Relaxed structures: amorphous SiO2/HfO2 with an oxide layer of 50% Be and 50% Yb

Each slab has the added oxide between SiO2 below and HfO2 above. Learned potentials melted, quenched and relaxed it. DFT then relaxed only its middle, for up to 12 steps.

A slab (Be4Hf24O106Si24Yb4), relaxed in r2SCAN:
162
Lattice="10.5 0 0 0 10.5 0 0 0 28" pbc="T T F"
O 2.17 0.05 5.104
O 4.675 0.869 5.129
O 9.89 1.242 5.063
O 7.197 1.579 5.306
O 4.207 8.718 5.465
O 5.341 3.475 5.584
Si 3.661 10.243 5.734
Si 0.76 0.581 5.756
Si 5.706 1.906 5.849
O 4.379 6.017 5.843
O 2.787 3.875 5.946
Si 8.631 1.666 6.056
Si 4.265 4.461 6.298
Si 4.683 7.5 6.456
O 0.191 9.733 6.463
O 8.65 3.185 6.645
O 0.354 4.46 6.614
O 1.183 1.843 6.682
O 6.298 7.531 6.718
Si 1.56 3.396 6.893
O 8.454 5.859 7.02
Si 9.352 4.511 7.249
O 8.646 0.603 7.299
O 3.704 10.429 7.359
O 5.608 1.663 7.466
Si 7.62 7.162 7.604
O 8.622 8.437 7.601
Si 9.533 9.768 7.606
O 3.813 7.754 7.812
O 4.452 4.374 7.922
Si 4.726 0.668 8.389
O 2.054 3.38 8.438
O 9.582 4.357 8.845
Si 3.166 4.452 8.921
O 2.467 5.896 8.964
O 10.153 9.918 9.112
O 5.701 10.086 9.111
O 7.246 6.926 9.211
Si 3 7.419 9.18
O 1.719 8.413 9.187
O 3.889 1.396 9.539
Si 0.868 9.445 10.072
Si 9.195 3.698 10.256
O 3.728 4.049 10.333
O 9.295 2.13 10.479
O 7.587 4.06 10.516
O 1.786 0.194 10.587
O 3.755 7.544 10.577
Si 5.853 10.025 10.726
Si 7.215 7.205 10.82
Si 3.246 0.762 10.883
O 6.325 8.539 11.163
O 6.611 0.754 11.337
O 10.288 4.429 11.311
O 4.26 10.018 11.311
O 8.66 7.54 11.471
O 0.376 8.774 11.465
O 6.589 6.001 11.727
Si 3.685 3.526 11.819
Si 6.697 4.38 11.85
Be 4.077 8.358 11.799
O 3.356 1.942 11.963
Yb 8.35 1.424 12.161
O 5.183 3.895 12.315
Si 9.568 8.533 12.386
Si 0.735 3.935 12.518
O 2.369 4.209 12.53
O 0.483 2.309 12.675
O 8.873 9.932 12.822
O 7.566 3.489 12.94
O 4.307 8.225 13.275
O 0.314 4.562 13.945
O 9.904 7.88 13.87
Be 5.764 8.485 13.879
Si 0.275 1.68 14.155
O 6.278 9.89 14.315
O 0.612 0.124 14.363
O 9.159 1.784 14.451
O 6.108 7.285 14.704
O 3.911 0.771 14.78
O 8.423 5.472 14.817
Hf 7.605 3.514 14.996
O 2.071 6.084 15.046
Hf 10.187 6.225 15.034
Yb 9.157 9.96 15.144
Si 5.424 0.462 15.162
O 1.334 2.355 15.2
Yb 3.845 7.289 15.154
O 6.399 1.811 15.276
Be 7.017 6.28 15.386
O 6.192 4.743 15.532
Hf 1.853 4.233 15.689
Yb 2.212 0.361 15.91
O 2.6 8.767 16.117
O 0.243 4.763 16.558
O 5.333 0.031 16.831
O 8.142 0.21 16.839
O 9.97 7.265 16.762
O 8.039 3.139 16.949
O 0.142 9.992 16.943
O 4.593 6.414 17.032
O 7.39 6.561 16.981
O 5.309 3.142 17.432
Hf 6.684 1.523 17.475
Hf 1.137 8.28 17.543
O 2.428 3.956 17.588
Hf 6.156 5.068 17.569
O 2.962 1.156 17.88
Be 1.071 5.059 18.025
O 1.864 6.423 18.087
Hf 8.693 6.958 18.511
Hf 3.791 2.912 18.637
Hf 4.174 10.117 18.634
Hf 9.206 10.326 18.575
Hf 3.736 6.894 18.747
O 7.965 8.698 18.712
Hf 9.102 3.249 18.752
O 2.677 8.77 18.76
O 7.765 4.958 18.898
O 7.876 1.535 19.027
O 10.363 1.592 19.073
O 10.49 4.782 19.107
O 5.119 8.395 19.129
O 10.416 8.475 19.136
O 5.194 1.344 19.165
O 4.777 5.007 19.154
O 3.943 3.209 20.774
O 9.194 3.203 20.77
O 3.936 6.719 20.778
O 9.188 6.713 20.771
O 3.934 10.216 20.775
O 9.185 10.214 20.769
O 1.222 3.211 20.962
O 6.471 3.211 20.962
O 1.214 6.713 20.969
O 6.463 6.714 20.972
O 1.212 10.214 20.969
O 6.462 10.212 20.971
Hf 0.1 1.463 21.255
Hf 5.35 1.463 21.258
Hf 0.105 4.959 21.253
Hf 5.354 4.96 21.259
Hf 0.099 8.464 21.255
Hf 5.348 8.464 21.263
Hf 2.687 3.211 22.357
Hf 7.939 3.208 22.354
Hf 2.685 6.713 22.36
Hf 7.938 6.711 22.356
Hf 2.683 10.214 22.359
Hf 7.935 10.212 22.355
O 3.978 1.464 22.732
O 9.228 1.458 22.728
O 3.982 4.962 22.728
O 9.233 4.957 22.722
O 3.977 8.468 22.735
O 9.229 8.463 22.726
O 1.536 1.466 22.784
O 6.788 1.464 22.783
O 1.542 4.96 22.783
O 6.794 4.959 22.783
O 1.536 8.463 22.783
O 6.789 8.462 22.786

A slab (Be4Hf24O106Si24Yb4), relaxed in r2SCAN:
162
Lattice="10.5 0 0 0 10.5 0 0 0 28" pbc="T T F"
O 2.688 8.373 5.022
O 8.114 7.74 5.119
O 5.634 8.903 5.061
O 0.233 7.231 5.343
O 8.917 5.226 5.354
O 9.83 2.774 5.566
O 2.514 5.866 5.692
Si 4.132 8.754 5.724
O 1.936 1.716 5.842
O 7.098 3.295 5.77
Si 9.237 6.753 5.782
Si 1.753 7.309 5.869
Si 7.04 8.724 5.866
O 4.581 2.198 6.031
O 4.945 4.82 6.012
Si 8.638 3.799 6.067
O 7.721 10.191 6.085
O 3.812 10.216 6.331
O 10.269 0.332 6.438
Si 0.407 1.832 6.394
Si 5.612 3.394 6.436
Si 3.354 1.25 6.543
Si 3.883 5.871 6.587
O 4.424 7.41 6.612
Si 8.854 0.055 7.197
O 9.16 6.843 7.405
O 6.888 8.104 7.387
O 1.863 7.658 7.489
O 8.757 3.938 7.694
O 0.353 2.418 7.932
O 8.46 1.379 8.047
O 5.71 3.415 8.04
O 3.043 1.366 8.111
O 3.432 5.638 8.142
O 9.001 9.326 8.242
Si 8.254 7.881 8.259
Si 9.342 2.672 8.525
Si 2.546 6.866 8.767
Si 5.462 3.5 9.627
Si 3.488 1.404 9.677
O 1.57 5.878 9.693
O 7.85 7.408 9.708
O 3.071 7.981 9.809
O 3.964 2.928 9.925
O 6.598 2.417 10.121
O 9.463 3.053 10.071
O 4.785 0.56 10.271
O 5.551 4.912 10.426
O 2.221 0.889 10.564
Si 6.24 1.035 10.911
O 9.036 5.597 10.991
Si 1.799 5.333 11.211
Si 8.422 7.086 11.182
O 7.161 10.291 11.165
Si 9.541 4.114 11.28
Si 3.069 7.831 11.431
O 3.251 4.798 11.647
O 0.623 4.333 11.695
O 9.472 8.206 11.692
Si 4.782 5.443 11.809
O 4.438 7.087 11.803
O 1.812 6.838 11.985
Si 2.204 0.315 12.084
O 2.567 9.195 12.127
O 7.274 7.16 12.318
O 8.579 3.512 12.431
O 6.225 1.816 12.481
O 0.682 0.365 12.688
O 3.341 1.055 12.937
Yb 7.573 9.24 13.005
O 5.572 5.082 13.124
Si 7.611 2.483 13.236
Yb 0.371 7.961 13.282
O 8.536 1.113 13.385
Be 5.135 1.066 13.477
Si 10.039 0.571 13.881
O 5.631 10.121 13.851
O 9.569 9.532 14.21
Yb 7.288 6.014 14.285
O 9.441 6.822 14.279
Be 3.302 1.347 14.465
O 7.14 3.275 14.537
O 4.69 1.997 14.641
O 6.971 8.081 14.862
O 0.102 1.545 14.967
O 1.132 8.078 15.324
O 2.65 0.538 15.498
O 3.977 7.508 15.514
Hf 5.364 9.023 15.502
Be 4.306 5.974 15.565
Hf 5.392 3.499 15.707
O 3.498 4.605 15.702
O 5.798 5.511 15.761
Hf 9.614 7.909 16.066
Be 0.061 2.093 16.341
O 8.43 6.46 16.807
Hf 2.279 8.087 16.97
O 9.134 9.657 17.042
O 6.324 9.92 16.992
O 9.289 2.511 17.061
O 6.461 2.665 17.184
O 3.902 9.493 17.178
O 3.946 2.636 17.282
Hf 2.727 0.816 17.399
O 1.283 2.272 17.366
Yb 7.813 0.936 17.512
Hf 2.558 4.237 17.522
O 2.995 6.268 17.61
O 0.367 7.72 17.675
O 1.478 9.898 18.046
O 0.837 4.535 18.363
Hf 7.811 6.219 18.62
O 6.158 7.612 18.574
O 6.163 4.939 18.702
Hf 5.295 2.609 18.839
Hf 10.116 3.086 18.772
Hf 10.136 9.408 18.767
Hf 5.24 9.593 18.782
Hf 4.648 6.278 18.875
O 6.356 0.891 19.114
O 3.843 0.906 19.192
O 9.284 0.876 19.192
O 3.703 4.328 19.223
O 8.769 4.461 19.275
O 8.802 7.928 19.327
O 3.757 8.087 19.332
O 4.944 2.7 20.913
O 10.195 2.692 20.915
O 4.95 6.192 20.913
O 10.199 6.194 20.912
O 4.949 9.69 20.916
O 10.198 9.691 20.915
O 2.419 2.693 21.11
O 7.669 2.693 21.109
O 2.425 6.195 21.105
O 7.674 6.194 21.112
O 2.422 9.693 21.11
O 7.672 9.692 21.107
Hf 3.535 0.944 21.399
Hf 8.786 0.943 21.399
Hf 3.538 4.444 21.397
Hf 8.786 4.443 21.398
Hf 3.541 7.944 21.399
Hf 8.791 7.943 21.4
Hf 0.949 2.692 22.499
Hf 6.198 2.693 22.497
Hf 0.956 6.193 22.494
Hf 6.203 6.193 22.499
Hf 0.953 9.691 22.499
Hf 6.206 9.691 22.497
O 2.099 0.942 22.926
O 4.909 0.949 22.868
O 7.349 0.941 22.922
O 10.158 0.944 22.872
O 2.099 4.444 22.92
O 4.906 4.446 22.873
O 7.348 4.442 22.923
O 10.159 4.446 22.869
O 2.106 7.941 22.922
O 4.914 7.942 22.873
O 7.355 7.944 22.924
O 10.165 7.944 22.872

A slab (Be4Hf24O106Si24Yb4), relaxed in r2SCAN:
162
Lattice="10.5 0 0 0 10.5 0 0 0 28" pbc="T T F"
O 8.064 9.692 5.081
O 6.904 7.275 5.323
O 8.141 2.042 5.522
O 1.685 6.778 5.592
O 9.667 7.594 5.597
O 1.143 9.414 5.586
O 4.306 6.373 5.719
Si 8.178 8.204 5.786
O 1.596 1.596 5.9
O 2.412 4.269 5.96
Si 8.206 0.493 6.076
Si 0.683 7.931 6.12
Si 2.838 5.842 6.246
O 10.346 3.455 6.275
Si 5.647 7.048 6.375
Si 0.858 0.258 6.468
Si 1.409 3.101 6.533
O 9.749 0.4 6.59
Si 8.802 3.103 6.599
O 8.108 4.556 6.774
O 5.395 8.51 7.104
O 6.993 0.261 7.171
O 7.948 8.412 7.407
O 6.148 6.028 7.523
O 2.857 6.079 7.84
O 0.767 7.976 7.75
Si 6.639 9.309 7.839
O 8.52 2.298 7.996
O 1.36 10.481 7.991
O 1.627 2.932 8.12
Si 7.375 5.182 8.091
O 4.143 1.925 8.581
Si 0.899 9.18 8.841
O 6.852 3.969 9.025
Si 2.962 2.973 9.065
O 3.892 4.326 9.178
O 8.319 5.787 9.309
Si 3.409 5.886 9.34
Si 7.708 2.653 9.353
O 6.615 8.872 9.394
O 4.54 10.016 9.386
Si 4.997 1.065 9.625
O 4.426 7.147 9.699
O 10.104 9.686 9.734
O 6.683 1.372 9.751
Si 5.138 8.583 10.041
O 1.986 8.745 10.005
O 2.309 2.529 10.455
O 8.63 3.31 10.512
O 2.366 5.677 10.588
Si 8.302 4.961 10.794
O 4.704 1.414 11.18
Si 9.718 9.806 11.34
O 2.341 0.407 11.439
Si 1.986 9.371 11.545
O 9.572 5.566 11.624
O 5.408 8.838 11.599
O 8.287 9.198 11.63
Si 3.147 1.831 11.743
O 6.938 5.075 11.652
Yb 6.777 0.046 11.968
O 9.594 0.861 11.988
O 3.665 3.562 11.989
Si 2.566 4.775 11.953
O 0.483 9.148 12.127
O 1.146 4.291 12.57
O 3.014 8.67 12.595
Yb 5.392 4.554 12.931
O 3.459 5.724 12.935
Si 10.45 5.34 12.966
Be 4.65 8.957 13.016
O 8.329 2.831 13.335
O 3.225 1.621 13.389
Si 9.136 1.469 13.451
O 5.244 10.44 13.481
O 0.783 6.631 13.58
O 7.898 0.383 13.861
O 5.637 2.651 13.922
Si 4.653 1.344 14.112
Hf 2.815 7.26 14.116
O 4.83 7.813 14.107
O 9.412 5.067 14.215
O 10.11 1.504 14.744
Be 6.097 7.133 14.752
O 7.484 7.911 14.801
O 6.061 5.452 14.867
Yb 7.787 3.858 15.063
Yb 9.621 7.003 15.169
O 9.867 9.113 15.34
Hf 7.97 9.706 15.436
O 1.957 8.416 15.524
O 4.466 1.035 15.681
Be 0.835 9.456 15.712
O 3.345 6.203 15.752
O 1.178 0.119 16.659
Hf 10.399 1.749 16.739
O 1.117 3.271 16.794
O 6.274 3.526 16.779
Hf 4.816 5.206 16.793
O 0.567 6.626 16.755
O 6.385 9.758 16.843
O 8.797 3.094 16.946
O 8.457 6.515 16.904
O 5.567 7.131 17.027
O 8.748 0.344 17.11
O 3.794 3.478 17.144
Hf 4.936 1.882 17.32
Hf 2.41 7.279 17.321
Be 5.183 8.679 17.522
O 3.579 8.936 17.767
O 3.204 5.612 18.15
Hf 2.125 3.737 18.34
Hf 7.551 3.615 18.428
Hf 9.991 6.669 18.388
Hf 7.097 6.858 18.384
Hf 2.13 10.353 18.409
O 3.501 1.287 18.504
Hf 7.549 10.09 18.488
O 6.502 1.599 18.738
O 6.005 5.078 18.737
O 8.606 8.34 18.656
O 1.012 8.412 18.719
O 0.756 1.525 18.822
O 0.718 5.095 18.945
O 6.038 8.63 18.949
O 8.544 5.266 18.951
O 2.033 3.332 20.516
O 7.289 3.328 20.524
O 2.038 6.827 20.516
O 7.289 6.822 20.52
O 2.033 10.325 20.515
O 7.283 10.331 20.523
O 4.759 3.328 20.709
O 10.009 3.332 20.72
O 4.761 6.828 20.717
O 10.01 6.831 20.712
O 4.757 10.331 20.718
O 10.003 10.328 20.707
Hf 0.619 1.578 20.996
Hf 5.874 1.58 21.007
Hf 0.624 5.082 21.001
Hf 5.876 5.077 21.004
Hf 0.623 8.582 20.997
Hf 5.872 8.579 21.004
Hf 3.286 3.327 22.1
Hf 8.537 3.329 22.11
Hf 3.285 6.827 22.103
Hf 8.539 6.828 22.105
Hf 3.283 10.328 22.102
Hf 8.537 10.327 22.104
O 1.986 1.578 22.468
O 4.428 1.582 22.528
O 7.24 1.582 22.483
O 9.681 1.574 22.524
O 1.988 5.083 22.478
O 4.43 5.074 22.523
O 7.24 5.078 22.482
O 9.683 5.083 22.529
O 1.99 8.58 22.472
O 4.431 8.577 22.528
O 7.242 8.578 22.474
O 9.684 8.581 22.525

A slab (Be4Hf24O106Si24Yb4), relaxed in r2SCAN:
162
Lattice="10.5 0 0 0 10.5 0 0 0 28" pbc="T T F"
O 3.106 8.949 5.027
O 0.48 10.253 5.056
O 5.95 8.423 5.178
O 4.925 0.256 5.508
O 8.492 9.428 5.615
Si 4.584 9.181 5.705
O 8.967 1.576 5.757
Si 1.683 9.349 5.75
Si 9.61 0.079 5.935
O 7.892 6.78 5.853
Si 7.364 8.308 6.023
O 0.907 7.991 6.144
O 6.48 2.259 6.271
O 8.209 4.13 6.447
O 10.202 5.732 6.566
Si 5.309 1.259 6.712
Si 8.014 2.541 6.679
Si 8.597 5.654 6.797
O 3.987 2.076 7.08
O 2.145 10.183 7.062
Si 0.682 6.831 7.222
O 4.511 8.769 7.299
O 10.131 0.107 7.492
O 2.105 6.207 7.594
O 7.072 8.589 7.606
O 5.833 0.377 7.975
O 1.533 2.036 8.04
Si 1.116 0.447 8.055
Si 5.747 9.278 8.245
O 8.243 2.182 8.251
Si 3.064 2.583 8.278
O 3.358 4.165 8.346
O 8.265 6.064 8.347
O 0.012 7.313 8.627
Si 2.675 5.5 8.913
Si 9.209 6.787 9.486
O 1.063 0.048 9.59
O 3.668 1.922 9.635
O 3.784 6.438 9.62
O 5.492 8.652 9.691
Si 8.437 2.561 9.814
O 9.972 3.113 9.979
O 7.294 3.705 9.981
O 1.556 4.935 10.002
O 2.952 8.824 10.087
Si 4.213 7.849 10.292
O 9.616 5.615 10.505
O 8.734 7.902 10.579
Si 0.153 4.419 10.675
Si 1.659 9.553 10.663
O 8.239 1.416 10.994
Si 4.066 2.295 11.149
O 0.618 8.489 11.179
Si 6.53 4.235 11.303
O 6.149 5.796 11.311
O 5.075 3.517 11.353
O 4.729 0.993 11.826
O 2.667 2.635 11.909
O 4.554 7.692 11.863
Si 9.644 8.33 11.916
O 2.142 10.467 11.933
O 0.193 4.123 12.285
O 9.159 9.823 12.367
Si 8.302 0.685 12.483
Be 1.984 1.381 12.531
O 7.55 3.925 12.506
Si 5.793 6.835 12.522
O 7.14 7.497 13.04
Be 2.835 9.627 12.994
O 6.838 0.319 13.088
O 10.152 7.399 13.151
Si 5.262 0.606 13.316
O 9.056 1.679 13.602
Be 1.172 7.338 13.553
Hf 9.119 3.703 13.681
Yb 1.913 3.787 13.66
O 4.242 9.847 13.695
O 2.253 8.49 13.782
O 1.538 1.638 13.905
O 1.997 6.005 13.897
O 5.172 6.22 13.937
O 4.97 1.7 14.437
Be 3.538 8.783 14.61
O 0.234 3.762 14.968
O 3.66 4.083 14.995
Yb 7.244 6.603 14.975
O 8.04 4.514 15.106
Hf 3.468 6.051 15.162
Yb 0.224 1.426 15.537
O 3.998 8.032 15.815
O 7.773 8.364 15.837
Hf 4.241 2.488 16.104
O 1.013 10.121 16.233
O 3.479 0.685 16.716
O 2.007 2.662 16.713
O 6.171 2.71 16.792
O 2.281 5.609 16.774
O 6.371 5.665 16.828
O 9.21 0.476 17.011
O 9.545 2.948 17.025
Hf 7.736 4.075 17.14
O 9.485 5.504 17.075
Hf 0.693 4.236 17.272
O 6.101 10.318 17.298
Hf 7.986 9.424 17.396
Hf 4.227 9.456 17.415
Si 0.875 9.457 17.669
O 10.099 8.453 17.912
O 2.271 8.676 17.99
O 4.239 2.586 18.349
Hf 2.517 1.64 18.54
O 4.689 7.845 18.455
Hf 6.05 1.476 18.581
Hf 9.428 1.643 18.649
Yb 2.745 6.64 18.622
O 7.668 7.807 18.612
Hf 6.04 6.449 18.662
Hf 9.394 6.665 18.653
O 7.701 2.69 18.762
O 0.814 0.131 18.889
O 0.783 2.785 18.856
O 0.743 5.577 19
O 4.208 0.136 19.127
O 7.813 5.277 19.061
O 4.389 5.369 19.143
O 7.839 0.197 19.166
O 2.545 1.314 20.739
O 6.046 1.314 20.743
O 9.546 1.315 20.742
O 2.547 6.566 20.748
O 6.046 6.562 20.745
O 9.55 6.566 20.745
O 2.55 4.039 20.938
O 6.048 4.035 20.939
O 9.549 4.039 20.942
O 2.549 9.287 20.941
O 6.049 9.285 20.937
O 9.548 9.287 20.939
Hf 0.799 5.154 21.23
Hf 4.299 5.153 21.228
Hf 7.799 5.151 21.227
Hf 0.797 10.402 21.224
Hf 4.3 10.4 21.223
Hf 7.8 10.402 21.226
Hf 2.549 2.564 22.325
Hf 6.048 2.563 22.329
Hf 9.548 2.564 22.328
Hf 2.547 7.816 22.333
Hf 6.048 7.815 22.329
Hf 9.548 7.815 22.33
O 0.798 1.269 22.695
O 4.298 1.268 22.693
O 7.799 1.268 22.7
O 0.797 6.52 22.704
O 4.3 6.519 22.701
O 7.799 6.519 22.699
O 0.801 3.709 22.752
O 4.298 3.71 22.753
O 7.797 3.709 22.754
O 0.797 8.963 22.752
O 4.299 8.961 22.753
O 7.796 8.96 22.753

A slab (Be4Hf24O106Si24Yb4), relaxed in r2SCAN:
162
Lattice="10.5 0 0 0 10.5 0 0 0 28" pbc="T T F"
O 5.563 3.87 5.079
O 8.309 4.967 5.093
O 2.836 3.386 5.313
O 0.028 6.51 5.352
O 0.514 9.245 5.468
O 0.252 3.848 5.576
O 1.137 1.319 5.77
Si 7.028 4.199 5.78
Si 9.777 5.136 5.815
O 6.629 0.207 5.973
O 9.182 0.542 5.992
O 7.637 2.713 5.989
Si 1.472 2.885 6.049
Si 4.324 3.213 5.955
O 4.456 1.588 6.083
O 4.326 9.26 6.132
Si 0.607 7.782 6.182
Si 0.201 0.11 6.303
Si 5.103 0.162 6.525
Si 7.81 1.194 6.488
O 2.194 7.564 6.501
O 6.644 5.121 7.076
Si 3.623 8.075 7.071
O 4.559 6.758 7.285
O 4.365 4.037 7.377
O 9.522 5.233 7.402
O 10.154 7.907 7.506
O 1.792 2.909 7.641
Si 5.218 5.362 7.844
O 0.399 10.289 7.925
O 5.194 0.178 8.133
O 7.838 1.337 8.09
O 3.38 8.829 8.497
Si 10.381 8.952 8.738
O 10.063 2.067 8.902
Si 0.91 2.934 9.02
Si 9.411 5.045 8.975
Si 4.723 9.55 9.215
Si 8.498 2.166 9.279
O 0.409 4.465 9.303
O 8.304 3.843 9.38
O 5.226 5.138 9.457
O 9.003 9.162 9.453
O 5.884 8.528 9.641
O 1.086 8.729 9.801
O 8.783 6.175 9.965
O 1.611 2.336 10.357
O 4.727 2.51 10.446
O 4.329 10.393 10.549
Yb 7.691 8.153 10.584
O 7.938 1.743 10.698
Si 4.749 4.134 10.694
O 1.71 6.512 10.768
O 3.206 4.456 11.11
Si 1.471 8.034 11.175
Si 4.449 1.234 11.411
Yb 7.825 4.816 11.519
O 0.502 0.3 11.673
Si 1.94 5.241 11.707
Si 1.498 1.586 11.795
O 5.88 4.368 11.797
O 0.417 4.604 11.838
O 8.45 9.761 12.009
O 2.764 8.48 12.055
O 3.034 1.34 12.217
O 0.188 8.234 12.208
O 7.504 6.796 12.417
Si 10.026 9.721 12.439
O 5.604 1.109 12.626
Yb 7.818 1.236 12.649
O 8.828 3.316 12.818
O 0.869 2.442 13.05
Si 10.383 3.721 13.092
O 5.129 7.691 13.06
O 2.249 5.636 13.237
Si 3.691 8.362 13.376
Si 6.52 7.078 13.706
O 3.934 9.829 13.988
O 9.936 10.177 13.976
O 10.364 4.729 14.409
O 6.227 5.742 14.51
Hf 5.156 0.619 14.663
O 2.96 7.663 14.674
O 7.157 0.931 14.823
Hf 1.302 6.407 14.769
O 7.132 8.176 14.787
Be 9.685 9.21 15.069
O 4.152 2.126 15.286
O 0.013 7.853 15.322
Be 9.241 4.079 15.477
Be 6.369 4.712 15.542
O 7.616 3.798 15.633
O 9.74 2.485 15.678
Hf 7.853 1.964 16.378
O 2.075 6.219 16.531
O 9.047 9.562 16.459
O 5.374 9.805 16.505
O 5.292 4.535 16.708
Yb 3.711 7.962 16.814
Hf 7.21 8.565 16.763
O 9.687 4.667 16.877
Hf 4.061 2.952 17.048
O 2.097 3.603 17.09
O 1.885 9.144 17.081
O 5.834 7.192 17.296
O 6.048 1.891 17.429
Hf 0.2 2.894 17.395
Hf 10.489 8.308 17.376
O 8.605 7.298 17.625
O 3.597 1.296 18.084
O 8.94 1.678 18.052
Hf 5.454 0.209 18.397
Hf 2.091 5.386 18.378
Hf 5.455 5.594 18.433
Hf 2.134 0.012 18.513
Hf 9.161 5.614 18.506
O 3.652 6.647 18.508
O 0.772 1.452 18.623
O 0.464 6.75 18.565
O 7.065 9.569 18.666
O 3.912 4.17 18.907
O 7.331 4.771 18.879
O 3.89 9.426 18.922
O 0.125 9.633 18.935
Be 9.772 0.692 18.976
O 0.316 4.224 19.006
O 2.096 0.225 20.563
O 5.601 0.223 20.562
O 9.099 0.227 20.564
O 2.105 5.475 20.577
O 5.604 5.475 20.577
O 9.107 5.48 20.583
O 2.1 2.949 20.768
O 5.603 2.948 20.765
O 9.102 2.952 20.771
O 2.104 8.196 20.76
O 5.603 8.194 20.761
O 9.104 8.198 20.769
Hf 0.354 9.314 21.045
Hf 3.853 9.312 21.043
Hf 7.352 9.311 21.047
Hf 0.353 4.066 21.064
Hf 3.852 4.064 21.057
Hf 7.352 4.066 21.062
Hf 5.601 1.474 22.15
Hf 2.099 1.474 22.151
Hf 9.1 1.474 22.152
Hf 2.106 6.729 22.158
Hf 5.603 6.727 22.159
Hf 9.105 6.731 22.165
O 0.348 0.179 22.52
O 3.851 0.181 22.515
O 7.349 0.179 22.519
O 0.361 5.433 22.54
O 3.856 5.432 22.531
O 7.354 5.432 22.537
O 0.35 2.62 22.586
O 3.85 2.621 22.58
O 7.349 2.621 22.584
O 0.357 7.877 22.579
O 3.854 7.877 22.579
O 7.352 7.875 22.58

A slab (Be4Hf24O106Si24Yb4), relaxed in r2SCAN:
162
Lattice="10.5 0 0 0 10.5 0 0 0 28" pbc="T T F"
O 8.124 0.929 5.03
O 9.106 3.44 5.23
O 7.974 6.078 5.174
O 7.489 8.835 5.247
O 5.513 0.102 5.343
O 0.269 1.223 5.302
Si 9.298 1.867 5.668
Si 7.098 10.354 5.691
O 2.879 0.58 5.842
O 4.642 2.486 5.935
Si 7.268 7.373 5.927
Si 8.251 4.642 5.952
O 5.643 7.14 5.967
O 1.047 9.253 6.106
Si 1.318 0.357 6.222
Si 4.408 0.924 6.226
O 6.774 4.021 6.152
O 4.247 4.987 6.189
O 2.831 7.26 6.286
Si 5.257 3.793 6.621
Si 4.265 6.544 6.609
Si 1.547 7.996 7.013
O 7.22 0.104 7.303
O 9.171 1.807 7.288
O 9.016 5.047 7.341
O 0.276 7.023 7.295
O 8.074 7.434 7.361
O 4.71 0.629 7.816
O 1.049 0.831 7.759
Si 9.333 6.546 7.915
O 5.75 8.758 8.12
O 5.366 3.629 8.234
O 4.401 6.579 8.231
Si 10.263 1.562 8.44
O 2.059 8.61 8.42
Si 6.03 10.327 8.357
O 2.837 3.448 8.793
O 0.199 3.063 8.905
Si 5.242 7.653 9.163
Si 4.33 3.083 9.35
O 9.188 6.671 9.51
O 9.63 0.772 9.745
Si 1.501 3.504 9.712
O 6.362 0.149 9.862
Si 2.569 8.738 9.946
O 4.08 1.567 9.95
O 6.558 7.196 10.016
O 4.173 8.45 10.125
O 1.381 4.988 10.318
Si 8.122 7.418 10.504
O 8.578 8.968 10.618
O 2.348 10.212 10.592
O 4.863 3.751 10.701
O 1.76 7.594 10.751
O 1.699 2.349 10.862
Si 2.852 1.208 10.95
Si 9.078 10.474 11.088
O 3.733 5.965 11.241
Si 2.116 6.104 11.243
Yb 5.799 0.197 11.841
Si 4.68 4.813 11.882
O 8.334 6.669 11.933
O 7.899 0.664 12.032
O 6.162 5.262 12.231
O 10.309 10.23 12.156
O 3.517 1.362 12.416
O 1.605 5.823 12.737
O 6.602 9.002 12.909
Si 7.499 5.74 12.982
O 3.912 4.157 13.133
Be 10.118 8.996 13.157
O 8.372 4.488 13.506
O 0.827 8.185 13.467
O 0.959 2.757 13.791
Hf 2.973 2.652 13.949
Si 1.142 6.738 14.003
O 5.618 0.683 14.082
O 4.51 7.893 14.08
Si 6.1 8.045 14.123
O 6.98 6.673 14.206
Yb 0.471 0.584 14.279
Yb 7.676 0.05 14.369
O 9.453 9.551 14.417
Hf 9.987 3.935 14.478
O 2.588 0.689 14.714
O 9.11 1.83 14.705
O 0.026 5.791 14.673
O 2.355 6.852 15.12
Be 3.547 7.888 15.227
Hf 4.348 0.451 15.528
O 4.233 2.526 15.523
O 6.539 8.868 15.496
Be 2.753 5.575 15.878
O 2.27 4.074 16.004
O 3.72 9.027 16.325
O 0.448 0.711 16.538
O 10.096 3.62 16.493
Be 3.914 3.792 16.452
O 4.134 5.539 16.514
Hf 9.209 1.769 16.697
O 7.77 0.308 16.837
Yb 7.339 8.29 17.356
O 0.911 6.026 17.509
O 8.199 6.412 17.493
O 4.632 0.608 17.561
O 7.779 2.891 17.661
O 4.322 3.563 17.933
Hf 1.093 4.077 17.901
O 5.491 7.457 18.059
Hf 4.291 9.047 18.245
Hf 7.999 4.774 18.424
Hf 0.864 0.393 18.471
O 1.938 2.195 18.473
Hf 4.408 5.674 18.496
O 0.12 8.934 18.604
O 9.515 1.145 18.737
Hf 7.345 1.073 18.755
O 3.016 7.478 18.75
Hf 4.076 1.931 18.922
Hf 1.104 7.211 18.969
O 9.844 4.452 19.146
O 6.304 9.752 19.056
O 2.706 10.101 19.148
O 2.554 4.85 19.182
O 6.164 4.921 19.187
O 5.971 2.134 19.493
O 0.901 0.694 20.77
O 4.401 0.701 20.767
O 7.901 0.702 20.769
O 0.905 5.944 20.774
O 4.402 5.953 20.771
O 7.901 5.954 20.774
O 0.903 3.418 20.964
O 4.402 3.427 20.967
O 7.905 3.428 20.962
O 0.902 8.668 20.955
O 4.403 8.675 20.969
O 7.901 8.675 20.967
Hf 2.651 9.789 21.248
Hf 9.653 9.791 21.25
Hf 2.652 4.54 21.257
Hf 6.153 4.544 21.252
Hf 9.656 4.542 21.256
Hf 6.151 9.792 21.254
Hf 0.901 1.951 22.355
Hf 4.401 1.954 22.353
Hf 7.902 1.958 22.351
Hf 0.902 7.206 22.353
Hf 4.401 7.204 22.358
Hf 7.901 7.207 22.358
O 2.651 0.659 22.72
O 6.149 0.664 22.724
O 9.651 0.661 22.722
O 2.655 5.911 22.728
O 6.15 5.913 22.726
O 9.652 5.913 22.727
O 2.65 3.1 22.785
O 6.154 3.104 22.777
O 9.652 3.103 22.782
O 2.647 8.353 22.779
O 6.152 8.355 22.786
O 9.656 8.355 22.778
